Relaxed structures from a DFT study of a free-standing (011) film of 8 cation layers cut from polar orthorhombic (Pca21) Hf0.5Zr0.5O2; polar axis c, Hf and Zr in alternate planes, in-plane lattice relaxed, with areas as cut, with 1 × (OH⁻ added on the positive face and H⁺ added on the negative face) per 37 Å² cell

They can include metastable forms, forms that only their symmetry keeps from distorting, and reference structures, such as a clean host or a free molecule. Many lattices were held, and may come from another functional. Learned potentials proposed many of the starting structures, and made any amorphous part.

A film (2 H, 8 Hf, 33 O and 8 Zr atoms), relaxed in r2SCAN+rVV10:
51
Lattice="5.2481 0 0 0.0182 7.1418 0 0 0 29.9" pbc="T T F"
H 4.759 0.002 7.025
O 5.156 6.713 7.79
O 3.977 1.733 9.529
Hf 0.06 0.163 9.64
O 1.284 1.817 9.61
O 3.475 4.407 10.04
O 0.81 5.291 10.035
Zr 5.21 3.397 10.105
Hf 2.707 1.669 11.159
O 3.904 6.956 11.171
Zr 2.41 5.369 11.375
O 1.262 0.165 11.52
O 1.586 3.361 11.809
O 4.397 2.697 11.862
O 3.833 5.128 13.043
Zr 5.007 7.065 13.085
O 3.162 0.968 13.347
O 1.213 5.442 13.33
Hf 0.12 3.61 13.401
O 0.589 1.569 13.955
O 3.947 3.364 14.885
Hf 2.752 5.235 14.891
Zr 2.402 1.719 15.041
O 1.356 3.65 15.141
O 4.495 6.408 15.139
O 1.877 6.878 15.707
O 3.783 1.559 16.67
Zr 5.009 3.416 16.782
Hf 0.105 7.121 16.828
O 1.151 1.827 16.943
O 3.219 4.601 16.915
O 0.583 5.139 17.456
O 3.947 6.899 18.406
Hf 2.701 1.651 18.488
Zr 2.367 5.277 18.595
O 1.311 0.042 18.723
O 4.434 2.85 18.79
O 1.796 3.309 19.247
O 3.753 5.126 20.229
Zr 5.015 6.956 20.231
O 3.225 1.015 20.455
O 1.143 5.368 20.523
Hf 0.017 3.523 20.603
O 0.584 1.528 20.995
Hf 2.644 5.131 21.98
Zr 2.312 1.672 22.071
O 3.801 3.273 22.057
O 1.351 3.575 22.335
O 4.513 6.296 22.264
O 2.006 6.931 22.801
H 5.253 6.436 22.875

A film (2 H, 8 Hf, 33 O and 8 Zr atoms), relaxed in r2SCAN+rVV10:
51
Lattice="5.2481 0 0 0.0182 7.1418 0 0 0 29.7" pbc="T T F"
H 0.335 6.196 6.98
O 5.239 6.818 7.617
O 4.042 1.736 9.391
Hf 0.134 0.166 9.482
O 1.355 1.822 9.462
O 3.546 4.416 9.871
O 0.883 5.28 9.859
Zr 0.027 3.387 9.962
Hf 2.77 1.661 11.01
O 3.965 6.949 11.016
Zr 2.476 5.361 11.208
O 1.315 0.154 11.349
O 4.45 2.702 11.717
O 1.646 3.36 11.654
O 3.895 5.126 12.888
Zr 5.067 7.058 12.927
O 3.219 0.959 13.191
Hf 0.183 3.61 13.249
O 1.275 5.442 13.175
O 0.651 1.565 13.796
O 4.008 3.36 14.731
Hf 2.813 5.233 14.734
Zr 2.462 1.714 14.886
O 1.417 3.647 14.988
O 4.555 6.406 14.984
O 1.937 6.875 15.553
O 3.844 1.556 16.516
Zr 5.07 3.413 16.629
Hf 0.166 7.117 16.674
O 1.212 1.824 16.788
O 3.281 4.599 16.761
O 0.645 5.135 17.302
Hf 2.764 1.647 18.334
O 4.01 6.896 18.254
Zr 2.429 5.274 18.44
O 1.375 0.039 18.569
O 4.497 2.847 18.636
O 1.859 3.306 19.092
O 3.816 5.123 20.076
Zr 5.079 6.953 20.078
O 3.29 1.013 20.301
Hf 0.08 3.519 20.449
O 1.206 5.365 20.37
O 0.649 1.525 20.84
Hf 2.709 5.128 21.826
Zr 2.377 1.669 21.917
O 3.866 3.27 21.906
O 4.576 6.295 22.112
O 1.415 3.571 22.179
O 2.068 6.928 22.645
H 0.071 6.432 22.72

A film (2 H, 8 Hf, 33 O and 8 Zr atoms), relaxed in r2SCAN+rVV10:
51
Lattice="5.2481 0 0 0.0182 7.1418 0 0 0 29.9" pbc="T T F"
H 4.769 0.007 6.994
O 5.17 6.718 7.757
O 3.999 1.738 9.497
Hf 0.082 0.166 9.607
O 1.307 1.82 9.575
O 3.5 4.413 10.006
O 0.833 5.295 9.999
Zr 5.234 3.4 10.073
Hf 2.728 1.672 11.125
O 3.926 6.961 11.138
Zr 2.432 5.374 11.338
O 1.283 0.169 11.486
O 4.414 2.703 11.829
O 1.604 3.365 11.773
O 3.853 5.136 13.009
Zr 5.027 7.068 13.055
O 3.18 0.966 13.313
O 1.234 5.448 13.295
Hf 0.138 3.618 13.365
O 0.606 1.577 13.917
O 3.959 3.368 14.847
Hf 2.771 5.246 14.858
Zr 2.414 1.723 15.001
O 1.37 3.659 15.107
O 4.515 6.408 15.114
O 1.889 6.882 15.68
O 3.802 1.554 16.622
Zr 5.025 3.42 16.736
Hf 0.118 7.127 16.817
O 1.17 1.835 16.9
O 3.237 4.609 16.885
O 0.596 5.139 17.428
Hf 2.719 1.648 18.431
O 3.955 6.913 18.403
Zr 2.378 5.313 18.549
O 1.332 0.049 18.686
O 4.482 2.817 18.735
O 1.825 3.325 19.203
O 3.824 5.049 20.131
Zr 4.985 6.951 20.288
O 3.238 1.1 20.406
Hf 0.111 3.497 20.509
O 1.198 5.389 20.542
O 0.657 1.515 20.982
Hf 2.798 5.099 21.901
Zr 2.397 1.724 22.046
O 3.893 3.291 22.034
O 4.313 6.46 22.185
O 1.439 3.521 22.285
H 0.848 6.777 22.906
O 1.824 6.898 22.867

A film (2 H, 8 Hf, 33 O and 8 Zr atoms), relaxed in r2SCAN+rVV10 with the lattice free:
51
Lattice="5.2776 -0.0025 0 0.0148 6.9912 0 0 0 29.8" pbc="T T F"
H 0.336 6.023 6.978
O 5.249 6.626 7.62
O 4.072 1.702 9.373
O 1.372 1.797 9.443
Hf 0.136 0.153 9.477
O 0.899 5.167 9.876
Zr 0.029 3.312 10.002
O 3.54 4.261 9.97
Hf 2.791 1.653 10.996
O 3.976 6.804 11.02
Zr 2.474 5.27 11.276
O 1.312 0.184 11.363
O 1.645 3.281 11.71
O 4.518 2.555 11.768
O 3.917 5.013 12.913
Zr 5.075 6.943 12.944
O 1.282 5.357 13.207
O 3.208 0.897 13.257
Hf 0.18 3.534 13.301
O 0.652 1.525 13.883
O 4.02 3.286 14.773
Hf 2.835 5.136 14.778
Zr 2.474 1.681 14.955
O 1.411 3.596 15.037
O 4.597 6.248 15.043
O 1.946 6.723 15.645
O 3.865 1.52 16.578
Zr 5.083 3.347 16.68
Hf 0.163 6.966 16.745
O 3.278 4.487 16.831
O 1.226 1.81 16.857
O 0.647 5.019 17.404
O 4.027 6.745 18.322
Hf 2.788 1.617 18.41
Zr 2.446 5.161 18.532
O 1.376 0.053 18.645
O 4.537 2.778 18.723
O 1.872 3.231 19.214
O 3.836 5.01 20.168
Zr 5.096 6.814 20.152
O 3.291 0.978 20.389
O 1.22 5.276 20.475
Hf 0.083 3.448 20.555
O 0.655 1.483 20.964
Hf 2.731 5.036 21.933
Zr 2.403 1.636 22.029
O 3.897 3.203 22.026
O 4.599 6.182 22.201
O 1.427 3.504 22.298
H 0.053 6.322 22.822
O 2.089 6.784 22.809
